Relaxed structures: LiPoO2Br

Films of LiPoO2Br with (010) faces were cut to different thicknesses. Each has the bulk's composition, and bare surfaces. Indices refer to the conventional cell of the ordered crystal (P21/m). The in-plane lattice was held at the bulk's, and all atoms relaxed.

LiPoO2Br (P21/m), relaxed in PBEsol:
{"group": "P2_1/m", "cell": {"a": 6.305, "b": 4.094, "c": 7.176, "beta": 90.1}, "sites": [["Br", "2e", 0.4764, 0.75, 0.2646], ["Li", "2e", 0.0636, 0.75, 0.3826], ["O", "2e", 0.0252, 0.75, 0.6468], ["O", "2e", 0.0637, 0.25, 0.9142], ["Po", "2e", 0.1928, 0.75, 0.878]]}

LiPoO2Br (P21/m), relaxed in r2SCAN+rVV10:
{"group": "P2_1/m", "cell": {"a": 6.26, "b": 4.094, "c": 7.14, "beta": 90.21}, "sites": [["Br", "2e", 0.4721, 0.25, 0.7265], ["Li", "2e", 0.0657, 0.25, 0.6159], ["O", "2e", 0.0232, 0.25, 0.3517], ["O", "2e", 0.0661, 0.75, 0.0836], ["Po", "2e", 0.1926, 0.25, 0.1226]]}

The (010) surface of LiPoO2Br (P21/m), 4.1 Å film, relaxed in r2SCAN:
10
Lattice="7.1917 0.039 0 0.0248 6.3463 0 0 0 15.0471" pbc="T T F"
Br 1.923 3.063 6.294
O 0.539 6.045 6.357
O 4.664 0.31 6.678
Li 2.852 0.749 6.778
Po 6.326 1.279 6.918
Po 0.891 5.106 8.129
Li 4.364 5.636 8.269
O 2.553 6.075 8.369
O 6.677 0.34 8.69
Br 5.293 3.322 8.753

The (010) surface of LiPoO2Br (P21/m), 4.1 Å film, relaxed in PBEsol:
10
Lattice="7.1752 -0.0025 0 -0.0117 6.306 0 0 0 15.0471" pbc="T T F"
Br 1.845 3.034 6.32
O 0.595 6.06 6.371
O 4.626 0.29 6.619
Li 2.78 0.668 6.752
Po 6.303 1.245 6.911
Po 0.86 5.058 8.136
Li 4.383 5.636 8.295
O 2.538 6.013 8.428
O 6.569 0.244 8.676
Br 5.318 3.27 8.727

The (010) surface of LiPoO2Br (P21/m), 4.1 Å film, relaxed in r2SCAN+rVV10:
10
Lattice="7.1409 0.0119 0 0.0012 6.2598 0 0 0 15.0471" pbc="T T F"
Br 1.933 3.033 6.292
O 0.552 5.976 6.368
O 4.625 0.265 6.639
Li 2.805 0.693 6.744
Po 6.275 1.249 6.904
Po 0.867 5.023 8.143
Li 4.337 5.579 8.303
O 2.517 6.006 8.408
O 6.59 0.296 8.679
Br 5.209 3.239 8.756

The (010) surface of LiPoO2Br (P21/m), 6.1 Å film, relaxed in r2SCAN:
15
Lattice="7.1917 0.039 0 0.0248 6.3463 0 0 0 17.0941" pbc="T T F"
Br 1.834 2.948 6.54
O 0.465 5.912 6.491
Po 6.363 1.168 6.579
O 4.692 0.205 6.828
Li 2.843 0.617 6.89
O 6.945 0.841 8.547
Br 5.255 3.367 8.547
Po 0.851 5.094 8.547
Li 4.373 5.706 8.547
O 2.543 6.059 8.547
Li 2.843 0.617 10.204
O 4.692 0.205 10.266
Po 6.363 1.168 10.515
Br 1.834 2.948 10.554
O 0.465 5.912 10.603

The (010) surface of LiPoO2Br (P21/m), 6.1 Å film, relaxed in PBEsol:
15
Lattice="7.1752 -0.0025 0 -0.0117 6.306 0 0 0 17.0941" pbc="T T F"
O 0.463 5.886 6.474
Po 6.357 1.138 6.573
Br 1.78 2.941 6.578
O 4.668 0.173 6.79
Li 2.803 0.566 6.868
O 6.914 0.774 8.547
Br 5.256 3.303 8.547
Po 0.814 5.04 8.547
Li 4.35 5.669 8.547
O 2.521 6.004 8.547
Li 2.803 0.566 10.226
O 4.668 0.173 10.304
Po 6.357 1.138 10.521
Br 1.78 2.941 10.516
O 0.463 5.886 10.62

The (010) surface of LiPoO2Br (P21/m), 6.1 Å film, relaxed in r2SCAN+rVV10:
15
Lattice="7.1409 0.0119 0 0.0012 6.2598 0 0 0 17.0941" pbc="T T F"
O 0.473 5.855 6.486
Po 6.314 1.149 6.574
Br 1.842 2.921 6.559
O 4.654 0.161 6.795
Li 2.785 0.539 6.841
O 6.865 0.802 8.547
Br 5.174 3.301 8.547
Po 0.82 5.013 8.547
Li 4.329 5.644 8.547
O 2.508 5.98 8.547
O 4.654 0.161 10.299
Li 2.785 0.539 10.253
Po 6.314 1.149 10.52
Br 1.842 2.921 10.535
O 0.473 5.855 10.608

The (010) surface of LiPoO2Br (P21/m), 6.1 Å film, relaxed in HSE06:
15
Lattice="7.2067 0.0484 0 0.033 6.3774 0 0 0 17.0941" pbc="T T F"
Br 1.818 2.943 6.526
O 0.427 5.908 6.513
Po 6.381 1.16 6.596
O 4.708 0.229 6.854
Li 2.898 0.696 6.948
O 6.971 0.846 8.547
Br 5.306 3.379 8.547
Po 0.864 5.132 8.547
Li 4.376 5.715 8.547
O 2.544 6.1 8.547
Li 2.898 0.696 10.146
O 4.708 0.229 10.24
Po 6.381 1.16 10.498
Br 1.818 2.943 10.569
O 0.427 5.908 10.581

The (010) surface of LiPoO2Br (P21/m), 8.2 Å film, relaxed in r2SCAN:
20
Lattice="7.1917 0.039 0 0.0248 6.3463 0 0 0 19.1412" pbc="T T F"
Br 1.965 3.123 6.423
O 0.62 6.164 6.404
Po 6.367 1.346 6.724
O 4.712 0.328 6.779
Li 2.878 0.757 6.873
Po 0.907 5.2 8.271
O 6.787 0.67 8.613
Br 5.321 3.451 8.593
Li 4.451 5.928 8.626
O 2.56 6.209 8.576
Li 2.765 0.457 10.515
Br 1.896 2.935 10.548
O 0.429 5.715 10.529
O 4.657 0.177 10.565
Po 6.31 1.185 10.87
Li 4.339 5.628 12.268
Po 0.85 5.039 12.417
O 2.504 6.057 12.362
O 6.597 0.221 12.737
Br 5.251 3.262 12.718

The (010) surface of LiPoO2Br (P21/m), 8.2 Å film, relaxed in PBEsol:
20
Lattice="7.1752 -0.0025 0 -0.0117 6.306 0 0 0 19.1412" pbc="T T F"
O 0.614 6.118 6.407
Br 1.902 3.085 6.461
O 4.684 0.291 6.722
Po 6.36 1.296 6.718
Li 2.832 0.682 6.834
Po 0.871 5.134 8.289
O 6.714 0.583 8.615
Br 5.324 3.375 8.598
Li 4.434 5.905 8.621
O 2.536 6.149 8.574
Li 2.729 0.399 10.52
Br 1.84 2.929 10.544
O 0.449 5.72 10.526
O 4.627 0.155 10.567
Po 6.293 1.169 10.852
Li 4.332 5.622 12.307
Po 0.804 5.007 12.424
O 2.48 6.012 12.419
O 6.55 0.186 12.734
Br 5.261 3.218 12.68

The (010) surface of LiPoO2Br (P21/m), 8.2 Å film, relaxed in r2SCAN+rVV10:
20
Lattice="7.1409 0.0119 0 0.0012 6.2598 0 0 0 19.1412" pbc="T T F"
Br 1.98 3.072 6.441
O 0.613 6.071 6.412
Po 6.322 1.3 6.717
O 4.678 0.267 6.751
Li 2.833 0.675 6.832
Po 0.877 5.1 8.288
O 6.721 0.627 8.61
Br 5.241 3.37 8.616
Li 4.405 5.84 8.629
O 2.523 6.117 8.581
Li 2.737 0.431 10.512
Br 1.902 2.902 10.525
O 0.421 5.644 10.531
O 4.619 0.155 10.56
Po 6.265 1.172 10.853
Li 4.309 5.597 12.309
Po 0.82 4.971 12.425
O 2.464 6.005 12.39
O 6.529 0.2 12.729
Br 5.162 3.199 12.7
